Relaxed structures from a DFT study of these cases:
- an O vacancy with added 2 H near the interface of amorphous Al2O3 on bixbyite In2O3(001)
- an O vacancy near the interface of amorphous Al2O3 on bixbyite In2O3(001)

They can include metastable forms and reference structures, such as a clean host or a free molecule. Learned potentials proposed many of the starting structures, and made any amorphous part.

A periodic cell (Al44H2In48O137, charge +3, net moment 1 μB), relaxed in r2SCAN:
231
Lattice="10.1571 0 0 0 10.1571 0 0 0 26.5713" pbc="T T T"
O 6.579 4.007 0.109
O 1.996 4.567 0.222
O 3.877 9.419 0.318
In 2.665 7.713 0.833
In 0.079 4.966 0.912
In 0.209 9.76 0.995
In 7.893 2.665 1.076
In 2.723 2.785 1.13
In 5.262 5.366 1.104
In 7.565 7.694 1.066
In 5.28 0.547 1.199
O 9.305 1.173 2.039
O 1.127 6.377 2.11
O 6.296 9.07 2.079
O 4.213 4.004 2.257
O 3.958 6.754 2.252
O 9.034 8.583 2.439
O 1.696 9.086 2.371
O 3.675 1.298 2.522
O 8.783 4.098 2.452
O 6.724 6.285 2.467
O 6.521 1.726 2.632
O 1.423 3.538 2.645
In 7.814 0.06 3.216
In 2.607 5.213 3.174
In 9.986 2.598 3.546
In 5.455 7.757 3.533
In 0.449 7.712 3.581
In 4.922 2.618 3.717
In 2.648 0.075 3.879
In 7.795 5.201 3.94
O 1.296 1.585 4.744
O 3.981 8.686 4.734
O 8.763 1.141 4.8
O 1.76 6.3 4.838
O 9.098 6.747 4.83
O 6.738 9.232 4.811
O 6.423 3.707 4.905
O 3.565 4.048 4.902
O 9.194 3.935 5.238
O 6.313 6.498 5.161
O 1.208 9.041 5.176
O 4.082 1.321 5.283
In 5.032 5.08 5.907
In 7.783 2.503 6.041
In 2.552 2.588 6.068
In 0.223 5.468 6.086
In 7.731 7.855 6.087
In 0.135 0.405 6.183
In 2.616 7.772 6.171
In 5.189 9.946 6.179
H 7.799 5.354 6.821
O 6.32 1.443 7.208
O 1.43 4.029 7.21
O 3.942 6.342 7.222
O 9.153 9.012 7.201
O 8.397 5.885 7.368
O 1.691 1.25 7.544
O 3.614 9.152 7.535
O 9.094 1.695 7.589
O 1.107 6.803 7.595
O 6.401 8.759 7.593
O 5.885 4.402 7.767
H 5.446 5.054 8.341
In 7.753 0.141 8.426
In 2.464 5.442 8.545
In 0.498 2.676 8.757
In 4.864 7.832 8.778
In 5.646 2.572 8.924
In 10.01 7.919 8.859
In 2.693 0.184 9.098
In 7.803 5.257 9.329
O 3.982 1.808 9.863
O 9.123 3.648 9.869
O 6.423 6.833 9.853
O 1.403 8.791 9.92
O 6.833 1.218 10.008
O 1.693 4.143 9.982
O 3.647 6.438 9.974
O 8.756 9.256 9.974
O 1.271 1.385 10.345
O 9.256 6.478 10.263
O 4.125 9.214 10.316
O 6.406 4.036 10.351
In 5.183 0.536 11.428
In 2.68 2.704 11.388
In 7.85 2.692 11.365
In 0.175 4.902 11.366
In 5.267 5.634 11.365
In 7.743 7.849 11.35
In 2.736 7.886 11.381
In 0.171 10.041 11.393
O 4.143 4.061 12.167
O 1.262 6.474 12.332
O 6.3 9.146 12.278
O 9.221 1.399 12.429
O 6.431 1.836 12.645
O 6.859 6.37 12.603
O 8.784 4.162 12.653
O 4.069 6.902 12.714
O 9.14 8.785 12.671
O 1.726 9.239 12.692
O 3.639 1.339 12.836
O 1.374 3.68 12.773
In 2.737 5.309 13.424
In 7.697 0.157 13.493
In 4.949 2.784 13.895
In 0.452 7.746 13.874
In 10.022 2.773 14.001
In 5.523 7.771 14.013
In 7.906 5.34 14.209
In 2.565 0.122 14.346
O 3.857 4.307 14.825
O 8.947 7.014 14.906
O 7.005 8.976 14.908
O 4.175 9.098 15.018
O 1.089 1.478 15.129
O 6.748 3.6 15.085
O 8.706 1.163 15.215
O 5.838 1.273 15.174
O 2.121 6.359 15.228
O 6.119 6.15 15.262
O 9.386 4.218 15.383
O 1.122 8.983 15.45
Al 7.278 2.035 15.809
Al 8.038 8.111 15.977
Al 0.005 0.219 16.142
Al 4.797 0.21 16.091
O 3.368 1.236 16.282
Al 6.059 4.748 16.289
Al 3.122 4.972 16.319
O 1.655 3.94 16.454
Al 1.753 7.352 16.704
Al 1.936 2.155 16.799
Al 0.098 4.813 16.798
O 9.153 9.098 16.947
O 4.66 4.101 17.151
O 0.203 6.545 17.257
O 7.065 7.624 17.348
O 7.515 4.888 17.387
O 5.669 9.985 17.528
O 0.636 1.134 17.572
O 7.345 2.112 17.558
O 3.058 6.256 17.587
O 1.471 8.591 17.994
O 9.821 3.986 18.401
Al 7.502 6.319 18.406
Al 9.877 8.144 18.366
O 2.449 2.837 18.53
Al 8.052 3.496 18.456
Al 5.897 8.424 18.49
Al 4.178 3.238 18.613
Al 6.552 0.872 18.715
O 4.208 8.22 18.945
O 5.98 6.515 19.242
Al 0.752 0.725 19.31
Al 3.808 6.423 19.31
Al 2.608 8.777 19.309
O 5.024 1.832 19.378
O 8.808 6.975 19.434
Al 1.124 3.597 19.504
O 6.858 9.431 19.57
O 9.764 9.524 19.642
O 6.92 3.943 19.707
O 4.223 4.599 19.711
O 2.453 0.301 19.783
O 7.729 1.475 20.014
O 2.204 7.259 20.101
O 0.299 2.19 20.232
Al 5.918 5.296 20.606
O 1.848 4.725 20.662
Al 8.24 9.877 20.662
Al 3.957 1.023 20.772
Al 6.52 2.576 20.912
O 4.394 6.352 21.198
Al 8.517 6.832 21.241
Al 1.557 6.327 21.433
O 3.115 2.439 21.544
Al 3.646 4.235 21.513
O 5.577 1.211 21.722
Al 9.345 2.297 21.664
O 7.267 5.731 21.702
O 5.461 3.933 21.781
O 7.873 8.414 21.79
O 3.749 9.484 21.761
O 9.159 0.557 22.041
O 10.012 6.17 21.951
O 7.813 3 22.076
Al 4.012 7.731 22.205
O 0.251 3.394 22.615
O 2.368 7.298 22.735
Al 1.938 2.808 22.947
O 1.485 0.943 22.963
Al 6.923 4.234 23.057
O 2.858 4.463 23.119
Al 2.934 10.14 23.175
Al 6.934 8.303 23.329
Al 0.004 0.042 23.391
Al 9.955 4.982 23.362
Al 5.724 1.171 23.465
O 5.215 7.753 23.519
O 0.116 8.527 23.911
O 6.887 10.011 23.985
O 4.1 0.902 24.114
O 6.181 2.711 24.149
O 8.425 4.683 24.119
O 6.09 5.363 24.153
O 7.942 7.359 24.4
Al 1.748 7.63 24.44
O 0.876 5.843 24.51
O 2.514 9.275 24.604
O 1.742 3.005 24.731
O 9.494 0.992 24.795
Al 4.866 6.403 24.867
Al 2.445 4.79 25.028
Al 7.487 5.772 25.216
O 3.15 6.772 25.33
Al 9.449 7.738 25.342
Al 7.918 0.315 25.365
Al 0.477 2.158 25.584
Al 5.348 3.235 25.593
O 4.234 4.615 25.624
Al 3.225 0.408 25.712
O 6.056 6.756 26.263
O 0.872 8.021 26.289
O 8.607 9.101 26.289
O 4.255 1.965 26.422
O 6.949 1.14 26.521
O 9.617 3.169 26.548
O 8.796 6.304 26.49
O 1.598 1.073 26.551

A periodic cell (Al44H2In48O137, charge +4), relaxed in r2SCAN:
231
Lattice="10.1571 0 0 0 10.1571 0 0 0 26.5713" pbc="T T T"
O 6.572 3.999 0.125
O 2.001 4.579 0.241
O 3.873 9.423 0.328
In 2.668 7.715 0.819
In 0.07 4.981 0.885
In 0.205 9.758 0.988
In 7.891 2.665 1.074
In 2.719 2.784 1.128
In 5.249 5.363 1.095
In 7.554 7.696 1.059
In 5.279 0.552 1.199
O 9.301 1.168 2.043
O 1.103 6.367 2.12
O 6.288 9.072 2.084
O 4.211 4.01 2.276
O 3.946 6.756 2.256
O 9.02 8.578 2.448
O 1.686 9.078 2.374
O 3.678 1.295 2.535
O 8.784 4.096 2.46
O 6.713 6.285 2.474
O 6.52 1.729 2.649
O 1.441 3.516 2.672
In 7.808 0.057 3.211
In 2.594 5.214 3.157
In 9.98 2.592 3.532
In 5.446 7.758 3.523
In 0.437 7.71 3.576
In 4.919 2.619 3.72
In 2.641 0.067 3.867
In 7.79 5.201 3.933
O 1.281 1.566 4.737
O 3.977 8.688 4.735
O 8.757 1.135 4.802
O 1.759 6.295 4.839
O 9.089 6.741 4.844
O 6.732 9.234 4.818
O 6.421 3.714 4.925
O 3.56 4.043 4.919
O 6.302 6.502 5.169
O 1.2 9.034 5.181
O 4.077 1.329 5.302
O 9.191 3.929 5.252
In 5.017 5.092 5.901
In 7.78 2.494 6.034
In 2.524 2.586 6.04
In 0.222 5.465 6.079
In 7.722 7.853 6.086
In 0.127 0.399 6.177
In 2.609 7.774 6.164
In 5.184 9.944 6.176
H 7.789 5.329 6.805
O 6.329 1.439 7.213
O 1.446 4.033 7.206
O 3.923 6.348 7.216
O 9.147 9.008 7.199
O 8.364 5.859 7.373
O 1.693 1.258 7.534
O 3.611 9.151 7.532
O 9.095 1.693 7.587
O 1.088 6.8 7.588
O 6.396 8.761 7.593
O 5.759 4.346 7.766
In 7.758 0.134 8.427
H 5.399 5.016 8.367
In 2.449 5.463 8.548
In 0.503 2.675 8.755
In 4.864 7.836 8.78
In 5.672 2.551 8.942
In 10.012 7.925 8.862
In 2.695 0.187 9.094
In 7.812 5.266 9.347
O 3.978 1.82 9.829
O 6.424 6.832 9.846
O 9.127 3.646 9.859
O 1.413 8.791 9.907
O 6.845 1.201 10.015
O 1.696 4.145 9.967
O 3.65 6.441 9.963
O 8.763 9.254 9.973
O 1.276 1.385 10.336
O 6.416 4.035 10.334
O 9.269 6.479 10.256
O 4.13 9.223 10.31
In 5.185 0.53 11.444
In 2.688 2.705 11.384
In 7.861 2.691 11.372
In 0.183 4.902 11.37
In 5.274 5.636 11.37
In 2.742 7.891 11.384
In 7.753 7.852 11.363
In 0.181 10.042 11.403
O 4.148 4.063 12.152
O 1.272 6.478 12.316
O 6.308 9.144 12.278
O 9.227 1.4 12.424
O 6.432 1.841 12.636
O 8.789 4.166 12.643
O 6.871 6.361 12.59
O 4.078 6.904 12.704
O 9.153 8.783 12.67
O 1.739 9.243 12.684
O 3.644 1.341 12.82
O 1.378 3.68 12.758
In 2.739 5.312 13.422
In 7.703 0.157 13.502
In 4.954 2.783 13.903
In 0.466 7.737 13.886
In 10.029 2.775 14.005
In 5.523 7.769 14.025
In 7.91 5.337 14.212
In 2.565 0.127 14.352
O 3.85 4.303 14.815
O 8.948 7.015 14.898
O 7.011 8.969 14.905
O 4.179 9.102 15.009
O 1.094 1.485 15.125
O 6.749 3.598 15.083
O 8.711 1.167 15.209
O 5.849 1.265 15.161
O 2.111 6.375 15.209
O 6.117 6.139 15.251
O 9.39 4.222 15.376
O 1.12 8.998 15.44
Al 7.282 2.034 15.811
Al 8.046 8.11 15.98
Al 0.009 0.221 16.144
Al 4.803 0.211 16.087
O 3.375 1.244 16.265
Al 6.07 4.747 16.297
Al 3.13 4.96 16.321
O 1.655 3.942 16.446
Al 1.757 7.34 16.711
Al 1.942 2.159 16.8
Al 0.096 4.811 16.8
O 9.157 9.1 16.946
O 4.663 4.096 17.144
O 0.203 6.543 17.252
O 7.068 7.618 17.342
O 7.524 4.886 17.387
O 5.674 9.985 17.524
O 0.644 1.136 17.57
O 7.346 2.114 17.556
O 3.061 6.252 17.576
O 1.476 8.589 17.987
O 9.826 3.983 18.401
Al 7.508 6.318 18.408
Al 9.88 8.148 18.368
O 2.454 2.843 18.526
Al 8.058 3.49 18.464
Al 5.903 8.423 18.489
Al 4.185 3.24 18.615
Al 6.553 0.873 18.715
O 4.211 8.219 18.937
O 5.986 6.517 19.241
Al 0.756 0.729 19.312
Al 3.813 6.425 19.308
Al 2.613 8.78 19.303
O 5.027 1.833 19.378
O 8.813 6.976 19.435
Al 1.131 3.598 19.507
O 6.863 9.433 19.567
O 9.769 9.528 19.641
O 6.923 3.947 19.708
O 4.226 4.602 19.709
O 2.458 0.303 19.78
O 7.732 1.481 20.01
O 2.208 7.261 20.095
O 0.305 2.193 20.235
Al 5.92 5.299 20.608
O 1.853 4.726 20.669
Al 8.244 9.881 20.659
Al 3.958 1.026 20.773
Al 6.524 2.579 20.913
O 4.396 6.354 21.198
Al 8.518 6.836 21.241
Al 1.556 6.332 21.426
O 3.117 2.441 21.549
Al 3.648 4.239 21.518
O 5.579 1.214 21.722
Al 9.351 2.302 21.667
O 7.268 5.736 21.709
O 5.464 3.936 21.784
O 7.876 8.418 21.79
O 3.75 9.488 21.765
O 9.162 0.561 22.042
O 10.014 6.174 21.953
O 7.817 3.003 22.077
Al 4.013 7.733 22.201
O 0.256 3.396 22.625
O 2.369 7.296 22.733
O 1.487 0.948 22.979
Al 1.944 2.811 22.956
Al 6.924 4.237 23.055
O 2.867 4.461 23.133
Al 2.936 10.142 23.178
Al 6.933 8.309 23.324
Al 0.003 0.045 23.392
Al 9.957 4.986 23.361
Al 5.724 1.174 23.465
O 5.215 7.753 23.519
O 0.119 8.53 23.916
O 6.884 10.013 23.988
O 4.101 0.905 24.121
O 8.426 4.689 24.122
O 6.185 2.71 24.155
O 6.086 5.359 24.162
O 7.939 7.366 24.402
Al 1.748 7.629 24.431
O 0.874 5.845 24.521
O 2.517 9.272 24.608
O 1.745 3.011 24.746
O 9.492 0.99 24.802
Al 4.867 6.415 24.863
Al 2.447 4.792 25.034
Al 7.487 5.78 25.207
O 3.149 6.774 25.334
Al 9.448 7.742 25.34
Al 7.914 0.315 25.365
Al 0.476 2.157 25.584
Al 5.347 3.238 25.593
O 4.233 4.618 25.644
Al 3.224 0.407 25.713
O 6.052 6.761 26.268
O 0.866 8.022 26.301
O 8.604 9.1 26.294
O 4.254 1.967 26.432
O 6.952 1.132 26.535
O 8.788 6.307 26.49
O 1.597 1.074 26.56
O 9.622 3.167 26.559

A periodic cell (Al44H2In48O137, charge +2), relaxed in r2SCAN:
231
Lattice="10.1571 0 0 0 10.1571 0 0 0 26.5713" pbc="T T T"
O 6.594 4.011 0.102
O 1.998 4.558 0.206
O 3.888 9.412 0.312
In 0.099 4.951 0.948
In 2.672 7.712 0.855
In 0.225 9.765 1.01
In 7.907 2.665 1.091
In 2.734 2.787 1.13
In 5.285 5.371 1.116
In 7.586 7.693 1.078
In 5.287 0.541 1.205
O 9.331 1.184 2.049
O 1.161 6.387 2.112
O 6.313 9.067 2.079
O 4.223 3.998 2.233
O 3.981 6.752 2.256
O 9.059 8.588 2.436
O 1.717 9.102 2.382
O 3.673 1.302 2.506
O 8.797 4.097 2.46
O 6.747 6.283 2.465
O 6.529 1.719 2.622
O 1.416 3.56 2.621
In 7.835 0.066 3.224
In 2.631 5.209 3.202
In 10.023 2.606 3.588
In 0.477 7.721 3.596
In 5.477 7.752 3.551
In 4.925 2.62 3.711
In 2.662 0.102 3.913
In 7.811 5.203 3.956
O 3.995 8.675 4.738
O 8.797 1.15 4.797
O 1.355 1.645 4.81
O 1.769 6.309 4.846
O 9.12 6.76 4.819
O 6.762 9.224 4.801
O 6.436 3.689 4.875
O 3.59 4.06 4.879
O 4.109 1.295 5.246
O 9.188 3.953 5.242
O 6.339 6.485 5.16
O 1.231 9.06 5.183
In 5.073 5.042 5.935
In 7.791 2.508 6.041
In 0.235 5.48 6.109
In 7.756 7.863 6.091
In 0.166 0.43 6.203
In 2.674 2.597 6.192
In 2.634 7.769 6.191
In 5.207 9.938 6.179
H 7.852 5.45 6.891
O 6.329 1.431 7.165
O 1.376 4.019 7.215
O 3.994 6.342 7.22
O 9.171 9.03 7.201
O 8.499 5.978 7.385
O 3.622 9.161 7.54
O 1.683 1.232 7.584
O 9.091 1.708 7.59
O 1.169 6.797 7.621
O 6.41 8.752 7.589
O 6.193 4.529 7.726
H 5.615 5.096 8.269
In 7.733 0.172 8.423
In 2.538 5.352 8.521
In 5.48 2.626 8.819
In 0.483 2.679 8.766
In 4.861 7.822 8.774
In 10.005 7.901 8.843
In 2.679 0.169 9.123
In 7.792 5.255 9.318
O 6.753 1.279 9.942
O 9.101 3.653 9.873
O 6.419 6.841 9.857
O 1.373 8.787 9.934
O 3.95 1.751 9.959
O 1.675 4.135 10.001
O 3.635 6.424 9.977
O 8.731 9.26 9.962
O 6.351 4.043 10.329
O 9.241 6.483 10.273
O 4.11 9.178 10.322
O 1.228 1.383 10.362
In 7.787 2.695 11.321
In 5.242 5.621 11.348
In 7.72 7.85 11.332
In 5.165 0.546 11.396
In 2.645 2.691 11.408
In 0.153 4.896 11.36
In 2.713 7.865 11.37
In 0.138 10.037 11.382
O 4.116 4.056 12.186
O 1.24 6.463 12.344
O 6.279 9.155 12.266
O 9.176 1.4 12.413
O 6.407 1.833 12.642
O 8.75 4.153 12.643
O 6.83 6.378 12.606
O 4.045 6.894 12.718
O 9.111 8.784 12.668
O 1.7 9.227 12.693
O 1.348 3.678 12.793
O 3.615 1.333 12.871
In 2.723 5.3 13.427
In 7.668 0.162 13.477
In 4.928 2.78 13.886
In 0.426 7.753 13.856
In 9.985 2.76 13.982
In 5.509 7.769 13.993
In 7.889 5.339 14.192
In 2.551 0.112 14.338
O 3.862 4.316 14.838
O 8.935 7.009 14.907
O 6.987 8.978 14.9
O 4.158 9.086 15.028
O 1.069 1.47 15.127
O 6.735 3.598 15.083
O 8.688 1.159 15.214
O 5.817 1.275 15.182
O 2.117 6.344 15.242
O 6.116 6.16 15.267
O 9.372 4.213 15.379
O 1.11 8.967 15.454
Al 7.261 2.033 15.805
Al 8.018 8.108 15.966
Al 4.78 0.205 16.09
Al 10.147 0.216 16.135
O 3.351 1.227 16.297
Al 6.038 4.747 16.275
Al 3.108 4.978 16.319
O 1.645 3.937 16.458
Al 1.738 7.357 16.694
Al 1.919 2.149 16.791
Al 0.088 4.813 16.785
O 9.137 9.095 16.942
O 4.651 4.101 17.159
O 0.191 6.544 17.257
O 7.055 7.629 17.349
O 7.496 4.888 17.382
O 5.658 9.984 17.529
O 0.621 1.13 17.57
O 7.337 2.109 17.557
O 3.046 6.257 17.596
O 1.459 8.588 17.997
Al 8.04 3.5 18.442
O 9.808 3.986 18.394
Al 7.488 6.319 18.398
Al 9.863 8.14 18.358
O 2.437 2.83 18.532
Al 5.886 8.425 18.487
Al 4.165 3.232 18.61
Al 6.544 0.869 18.713
O 4.2 8.22 18.948
O 5.969 6.51 19.238
Al 0.743 0.72 19.306
Al 3.803 6.42 19.308
Al 2.598 8.771 19.309
O 5.016 1.828 19.379
O 8.795 6.972 19.43
Al 1.111 3.596 19.495
O 6.847 9.427 19.571
O 9.752 9.521 19.639
O 6.915 3.936 19.705
O 4.215 4.592 19.713
O 2.443 0.295 19.785
O 7.72 1.467 20.017
O 2.2 7.256 20.106
O 0.29 2.187 20.226
Al 5.913 5.291 20.603
O 1.838 4.722 20.654
Al 8.232 9.873 20.661
Al 3.953 1.017 20.771
Al 6.517 2.573 20.911
O 4.391 6.349 21.198
Al 8.515 6.829 21.237
Al 1.559 6.321 21.439
O 3.114 2.434 21.54
Al 3.643 4.229 21.507
O 5.575 1.209 21.723
Al 9.342 2.293 21.661
O 7.267 5.725 21.695
O 5.459 3.93 21.781
O 7.871 8.409 21.791
O 3.75 9.482 21.759
O 10.01 6.168 21.948
O 9.158 0.553 22.04
O 7.811 2.997 22.073
Al 4.014 7.727 22.208
O 0.248 3.392 22.607
O 2.37 7.299 22.737
Al 1.934 2.805 22.939
O 1.486 0.938 22.954
Al 6.925 4.231 23.059
O 2.848 4.465 23.105
Al 2.936 10.138 23.174
Al 6.939 8.298 23.337
Al 0.005 0.04 23.391
Al 9.957 4.981 23.362
Al 5.729 1.169 23.467
O 5.22 7.751 23.518
O 0.12 8.527 23.913
O 6.894 10.009 23.987
O 4.104 0.899 24.108
O 6.184 2.711 24.146
O 8.428 4.679 24.117
O 6.101 5.368 24.148
O 7.952 7.354 24.403
Al 1.755 7.629 24.449
O 0.882 5.842 24.502
O 2.521 9.275 24.602
O 1.743 3.001 24.719
O 9.498 0.995 24.79
Al 4.871 6.391 24.874
Al 2.449 4.788 25.024
Al 7.495 5.766 25.226
O 3.156 6.766 25.328
Al 7.926 0.316 25.37
Al 9.457 7.736 25.351
Al 0.483 2.16 25.587
Al 5.357 3.23 25.598
O 4.241 4.608 25.604
Al 3.233 0.406 25.714
O 6.066 6.751 26.261
O 0.886 8.022 26.288
O 8.618 9.102 26.289
O 4.264 1.959 26.414
O 1.607 1.072 26.543
O 6.957 1.147 26.518
O 9.62 3.172 26.544
O 8.811 6.301 26.494

A periodic cell (Al44H2In48O137, charge +4), relaxed in r2SCAN:
231
Lattice="10.1571 0 0 0 10.1571 0 0 0 26.5713" pbc="T T T"
O 9.624 3.174 0.001
O 6.579 4.009 0.124
O 2.004 4.59 0.24
O 3.876 9.435 0.335
In 2.67 7.725 0.82
In 0.076 4.985 0.898
In 0.206 9.767 0.989
In 7.892 2.675 1.086
In 2.725 2.796 1.126
In 5.253 5.372 1.094
In 7.555 7.702 1.064
In 5.278 0.566 1.212
O 9.301 1.174 2.05
O 1.107 6.377 2.122
O 6.29 9.082 2.089
O 4.22 4.018 2.273
O 3.949 6.765 2.252
O 1.686 9.091 2.375
O 3.681 1.318 2.539
O 8.773 4.098 2.485
O 6.714 6.291 2.481
O 9.021 8.582 2.452
O 6.523 1.75 2.678
O 1.431 3.535 2.659
In 7.81 0.06 3.217
In 2.602 5.223 3.159
In 9.988 2.597 3.538
In 5.441 7.762 3.527
In 0.438 7.718 3.577
In 4.918 2.643 3.739
In 2.64 0.089 3.862
In 7.774 5.205 3.954
O 1.294 1.587 4.75
O 3.975 8.719 4.722
O 8.774 1.133 4.803
O 1.769 6.322 4.83
O 6.74 9.224 4.82
O 3.553 4.069 4.904
O 9.09 6.739 4.856
O 6.408 3.732 5.035
O 6.279 6.49 5.173
O 1.198 9.052 5.175
O 4.094 1.35 5.308
O 9.18 3.945 5.273
In 7.802 2.474 6.042
In 4.98 5.102 5.96
In 2.552 2.6 6.06
In 0.254 5.474 6.064
In 7.71 7.834 6.097
In 0.143 0.406 6.19
In 2.607 7.816 6.166
In 5.189 9.946 6.167
H 7.891 5.212 6.717
O 6.351 1.42 7.206
O 1.431 4.03 7.188
O 3.943 6.472 7.183
O 9.159 8.99 7.197
O 8.268 5.83 7.358
O 1.708 1.267 7.548
O 3.621 9.202 7.533
O 9.108 1.679 7.595
O 1.111 6.779 7.588
O 6.403 8.761 7.59
O 4.708 4.068 7.873
In 7.777 0.111 8.431
H 4.976 4.749 8.512
In 2.521 5.399 8.499
In 0.512 2.673 8.76
In 4.867 7.836 8.768
In 5.611 2.454 8.919
In 10.038 7.911 8.856
In 2.689 0.171 9.115
In 7.836 5.293 9.358
O 6.443 6.852 9.848
O 3.981 1.725 9.926
O 9.128 3.648 9.856
O 3.667 6.408 9.941
O 1.419 8.779 9.914
O 6.848 1.174 10.011
O 1.711 4.128 9.956
O 8.78 9.236 9.974
O 6.377 4.036 10.15
O 1.261 1.376 10.345
O 9.294 6.478 10.258
O 4.135 9.174 10.32
In 7.852 2.678 11.334
In 5.271 5.629 11.338
In 2.687 2.689 11.394
In 0.198 4.885 11.36
In 2.743 7.862 11.374
In 7.755 7.852 11.366
In 0.182 10.03 11.41
In 5.164 0.504 11.462
O 4.169 4.049 12.14
O 1.278 6.461 12.314
O 6.307 9.136 12.291
O 9.214 1.392 12.417
O 6.424 1.852 12.612
O 8.779 4.15 12.616
O 6.875 6.331 12.563
O 4.085 6.887 12.697
O 9.152 8.776 12.677
O 1.744 9.224 12.684
O 1.382 3.672 12.761
O 3.638 1.335 12.85
In 2.748 5.303 13.419
In 7.697 0.158 13.505
In 4.958 2.778 13.901
In 0.471 7.725 13.884
In 10.024 2.76 13.995
In 5.521 7.761 14.023
In 7.912 5.325 14.195
In 2.565 0.114 14.354
O 3.856 4.299 14.813
O 8.95 7.001 14.89
O 7.014 8.958 14.901
O 4.181 9.091 15.013
O 5.86 1.252 15.148
O 1.094 1.476 15.123
O 6.752 3.591 15.082
O 8.713 1.162 15.208
O 6.125 6.132 15.239
O 2.115 6.37 15.205
O 9.394 4.215 15.361
O 1.123 8.987 15.442
Al 7.284 2.029 15.811
Al 8.05 8.098 15.974
Al 0.012 0.214 16.143
Al 4.808 0.206 16.083
O 3.382 1.241 16.263
Al 6.075 4.744 16.291
Al 3.132 4.957 16.318
O 1.658 3.937 16.44
Al 1.758 7.338 16.706
Al 1.945 2.154 16.796
Al 0.097 4.806 16.79
O 9.158 9.093 16.942
O 4.667 4.097 17.142
O 0.204 6.538 17.246
O 7.069 7.612 17.339
O 7.528 4.883 17.383
O 5.679 9.985 17.521
O 0.648 1.131 17.568
O 7.346 2.112 17.556
O 3.062 6.25 17.574
O 1.476 8.585 17.987
O 9.828 3.979 18.393
Al 7.511 6.314 18.407
Al 9.881 8.146 18.367
O 2.457 2.842 18.523
Al 8.06 3.488 18.462
Al 5.907 8.421 18.486
Al 4.188 3.24 18.613
Al 6.554 0.872 18.715
O 4.214 8.218 18.932
O 5.989 6.517 19.241
Al 0.758 0.729 19.311
Al 3.815 6.424 19.306
Al 2.616 8.779 19.299
O 5.029 1.833 19.378
O 8.815 6.976 19.434
Al 1.133 3.599 19.502
O 6.866 9.432 19.566
O 9.77 9.528 19.64
O 6.927 3.949 19.707
O 4.229 4.602 19.709
O 2.46 0.302 19.779
O 7.734 1.482 20.01
O 2.214 7.261 20.094
O 0.308 2.195 20.233
Al 5.923 5.301 20.608
O 1.854 4.727 20.666
Al 8.246 9.883 20.66
Al 3.961 1.027 20.774
Al 6.528 2.581 20.913
O 4.4 6.356 21.198
Al 8.521 6.838 21.241
Al 1.56 6.333 21.425
Al 3.651 4.24 21.517
O 3.119 2.442 21.551
O 5.583 1.216 21.724
Al 9.355 2.305 21.666
O 7.271 5.737 21.71
O 5.467 3.938 21.785
O 7.879 8.421 21.792
O 3.753 9.492 21.768
O 9.165 0.565 22.043
O 10.018 6.178 21.953
O 7.821 3.006 22.077
Al 4.016 7.736 22.2
O 0.259 3.401 22.623
O 2.372 7.301 22.732
O 1.488 0.953 22.985
Al 1.946 2.815 22.958
Al 6.93 4.242 23.055
O 2.869 4.466 23.131
Al 2.938 10.147 23.181
Al 6.938 8.312 23.328
Al 0.003 0.052 23.396
Al 9.961 4.991 23.361
Al 5.727 1.178 23.466
O 5.22 7.756 23.519
O 0.121 8.537 23.92
O 6.886 10.017 23.995
O 4.103 0.912 24.123
O 8.432 4.691 24.123
O 6.192 2.712 24.159
O 6.091 5.361 24.165
O 7.944 7.368 24.405
Al 1.752 7.635 24.431
O 0.877 5.854 24.52
O 2.523 9.277 24.612
O 1.743 3.021 24.748
O 9.491 0.999 24.808
Al 4.871 6.419 24.862
Al 2.45 4.801 25.034
Al 7.493 5.781 25.212
O 3.153 6.779 25.332
Al 9.451 7.746 25.343
Al 7.913 0.322 25.374
Al 0.476 2.167 25.589
Al 5.353 3.246 25.593
O 4.237 4.624 25.644
Al 3.228 0.415 25.715
O 6.055 6.768 26.269
O 0.869 8.029 26.304
O 8.606 9.105 26.297
O 4.26 1.975 26.433
O 8.792 6.311 26.497
O 1.6 1.083 26.561
O 6.957 1.137 26.553
